Relaxed structures from a DFT study of Al in place of Hf at the head-to-tail 90° domain wall on (011) in polar orthorhombic (Pca21) Hf0.5Zr0.5O2

They can include metastable forms and reference structures, such as a clean host or a free molecule. Learned potentials proposed many of the starting structures, and made any amorphous part.

The defect with the wall at one place (AlHf43O176Zr44, charge -1), relaxed in r2SCAN+rVV10:
264
Lattice="7.1427 5.2514 0 0 10.5027 0 3.5713 -0.0123 39.4817" pbc="T T T"
O 1.446 3.398 0.309
O 1.446 8.65 0.309
O 4.901 3.743 0.778
O 1.539 6.09 0.797
O 4.901 8.994 0.778
O 1.539 11.342 0.797
Zr 3.185 2.501 0.932
Zr 3.185 7.752 0.932
Zr 6.719 7.971 0.857
Zr 6.718 13.222 0.857
O 5.046 6.371 0.99
O 5.046 11.623 0.99
O 6.808 9.726 2.174
O 6.808 14.977 2.174
O 2.97 4.122 2.5
O 2.97 9.373 2.5
Hf 4.86 5.08 2.63
O 7.167 7.122 2.632
Hf 4.86 10.331 2.63
O 7.167 12.373 2.632
O 3.183 6.715 2.749
O 3.183 11.967 2.749
Hf 1.334 5.434 2.772
Hf 1.334 10.685 2.772
O 4.967 8.602 3.875
O 4.967 13.853 3.875
Zr 3.013 2.801 4.429
O 1.165 3.844 4.359
O 5.405 5.974 4.366
Zr 3.013 8.052 4.43
O 1.165 9.095 4.359
O 5.405 11.225 4.366
O 1.423 1.216 4.626
O 1.423 6.467 4.626
Zr 6.672 7.736 4.574
Zr 6.672 12.988 4.574
O 3.189 4.565 5.672
O 3.189 9.817 5.672
O 3.686 7.197 6.148
O 6.481 9.328 6.141
O 3.686 12.448 6.148
O 6.481 14.579 6.141
Hf 1.207 5.103 6.223
Hf 1.207 10.354 6.223
Hf 4.884 5.441 6.355
O 6.751 6.675 6.416
Hf 4.884 10.692 6.354
O 6.751 11.926 6.416
O 1.389 3.35 7.417
O 1.389 8.602 7.416
O 4.688 3.881 7.937
O 1.874 5.971 7.929
O 4.687 9.132 7.938
O 1.874 11.223 7.929
Zr 6.545 8.071 8.024
Zr 6.545 13.323 8.023
Zr 3.085 2.491 8.141
Zr 3.084 7.742 8.141
O 4.958 6.493 8.214
O 4.958 11.744 8.214
O 6.745 4.593 9.229
O 6.744 9.845 9.229
O 2.885 4.077 9.717
O 7.262 7.215 9.721
O 2.882 9.327 9.718
O 7.264 12.466 9.72
Hf 4.748 5.12 9.803
Hf 4.747 10.369 9.802
Hf 1.301 5.453 9.934
Hf 1.3 10.706 9.933
O 3.16 6.681 9.999
O 3.159 11.933 9.999
O 4.949 3.359 10.977
O 4.947 8.61 10.978
O 1.098 3.899 11.508
O 5.435 5.984 11.504
O 1.092 9.15 11.51
O 5.437 11.234 11.499
Zr 2.954 2.831 11.601
Zr 2.953 8.082 11.602
Zr 6.642 7.757 11.724
Zr 6.641 13.004 11.718
O 1.368 1.257 11.793
O 1.37 6.506 11.793
O 3.16 4.605 12.797
O 3.156 9.86 12.792
O 3.678 1.973 13.292
O 6.434 4.087 13.297
O 3.674 7.227 13.294
O 6.444 9.34 13.287
Hf 8.305 10.385 13.385
Hf 8.3 15.635 13.378
Hf 4.853 5.472 13.511
Hf 4.858 10.711 13.508
O 6.711 6.692 13.577
O 6.715 11.942 13.573
O 1.362 3.369 14.546
O 1.359 8.623 14.55
O 1.837 0.744 15.073
O 4.649 3.909 15.089
O 1.855 5.994 15.08
O 4.656 9.155 15.063
Zr 6.514 8.091 15.192
Zr 6.51 13.344 15.172
Zr 3.047 2.514 15.296
Zr 3.053 7.773 15.312
O 4.922 6.518 15.372
O 4.926 11.774 15.362
O 6.709 4.587 16.424
O 6.722 9.866 16.372
O 2.843 4.094 16.883
O 7.23 7.23 16.876
O 2.862 9.359 16.852
Hf 4.716 10.401 16.945
O 7.24 12.483 16.861
Hf 4.698 5.142 16.951
O 3.108 1.459 17.136
Hf 8.417 5.471 17.096
Hf 8.416 10.725 17.105
O 3.112 6.704 17.157
O 4.909 8.616 18.077
O 4.887 3.414 18.192
O 5.351 6.014 18.635
O 5.333 11.271 18.621
O 8.208 9.139 18.686
O 8.325 14.39 18.677
Zr 2.916 2.81 18.78
Zr 2.997 8.088 18.803
Zr 6.624 13.051 18.843
Zr 6.572 7.804 18.903
O 8.485 6.492 18.954
O 8.484 11.734 18.969
O 3.096 4.479 20.18
O 3.29 9.785 20.196
O 3.631 1.858 20.402
O 6.524 4.103 20.374
O 3.646 7.119 20.449
O 6.272 9.423 20.405
Al 4.866 10.85 20.45
Hf 8.362 5.108 20.548
Hf 8.118 10.352 20.537
Hf 4.873 5.343 20.612
O 6.557 11.958 20.596
O 6.631 6.692 20.663
O 8.465 8.63 21.751
O 8.524 13.877 21.767
Zr 3.173 2.577 22.343
O 4.987 3.596 22.31
O 8.548 6.1 22.304
O 8.414 11.334 22.294
O 4.867 11.407 22.343
Zr 6.734 7.714 22.449
Zr 3.221 7.884 22.381
Zr 6.737 12.957 22.388
O 4.861 6.209 22.475
O 5.03 8.742 22.578
O 3.091 4.346 23.699
O 3.09 9.606 23.748
O 6.96 4.072 23.981
O 6.984 9.33 24.044
Hf 5.042 4.983 24.119
Hf 5.051 10.277 24.053
O 2.858 1.744 24.163
O 6.765 6.658 24.244
O 2.808 7.009 24.155
O 6.718 11.927 24.213
Hf 8.597 5.365 24.281
Hf 8.597 10.618 24.262
O 4.975 3.296 25.42
O 4.986 8.566 25.469
O 4.553 5.906 25.875
Zr 6.922 7.991 25.926
O 8.777 9.011 25.894
O 4.57 11.16 25.886
Zr 6.914 13.214 25.918
O 8.749 14.259 25.885
Zr 3.276 2.402 26.079
O 8.518 6.383 26.128
Zr 3.277 7.683 26.057
O 8.489 11.629 26.12
O 6.75 4.472 27.215
O 6.77 9.722 27.249
O 3.459 4.01 27.674
Hf 8.721 5.031 27.726
O 6.284 7.109 27.669
O 3.437 9.268 27.674
Hf 8.739 10.284 27.72
O 6.274 12.368 27.667
Hf 5.059 5.369 27.841
Hf 5.057 10.61 27.829
O 3.181 1.36 27.927
O 3.185 6.621 27.905
O 8.565 8.546 28.976
O 8.552 13.797 28.971
Zr 3.399 2.74 29.525
O 5.246 3.798 29.47
O 8.084 5.905 29.455
Zr 3.389 7.99 29.52
O 5.235 9.041 29.468
O 8.099 11.162 29.453
Zr 6.855 7.677 29.627
Zr 6.853 12.921 29.633
O 4.972 6.405 29.716
O 4.98 11.654 29.714
O 3.204 4.5 30.793
O 3.198 9.751 30.789
O 9.847 7.129 31.248
O 7.043 9.27 31.248
O 9.845 12.383 31.249
O 7.045 4.016 31.253
Hf 5.191 5.054 31.304
Hf 5.187 10.303 31.301
Hf 8.64 5.379 31.431
Hf 8.642 10.63 31.429
O 6.777 6.627 31.502
O 6.778 11.875 31.504
O 5.005 3.31 32.545
O 5.004 8.562 32.546
O 4.538 5.923 33.029
O 8.822 9.062 33.04
O 4.536 11.173 33.027
O 8.823 14.314 33.043
Zr 6.983 8 33.102
Zr 6.984 13.25 33.103
Zr 3.302 2.441 33.215
Zr 3.302 7.693 33.216
O 8.564 6.42 33.304
O 8.565 11.671 33.304
O 6.794 4.486 34.422
O 6.794 9.738 34.421
O 3.474 4.033 34.817
O 6.296 7.126 34.821
O 3.474 9.285 34.818
O 6.295 12.378 34.821
Hf 8.782 5.074 34.894
Hf 8.782 10.325 34.894
Hf 5.076 5.378 35.017
Hf 5.076 10.629 35.017
O 3.242 1.395 35.075
O 3.242 6.646 35.076
O 8.614 8.606 36.169
O 8.614 13.857 36.17
O 5.179 3.789 36.626
O 8.216 5.992 36.605
O 5.18 9.041 36.626
O 8.216 11.243 36.605
Zr 3.4 2.715 36.713
Zr 3.4 7.967 36.713
Zr 6.875 7.746 36.78
Zr 6.875 12.997 36.78
O 5.013 6.391 36.885
O 5.013 11.642 36.884
O 10.354 9.653 38.217
O 10.355 14.904 38.217
O 7.003 4.111 38.282
O 7.003 9.363 38.283
O 9.983 7.05 38.447
O 9.983 12.301 38.447
Hf 5.221 5.088 38.511
Hf 5.221 10.34 38.511
Hf 8.621 5.382 38.612
O 6.892 6.723 38.594
Hf 8.621 10.634 38.612
O 6.891 11.975 38.593
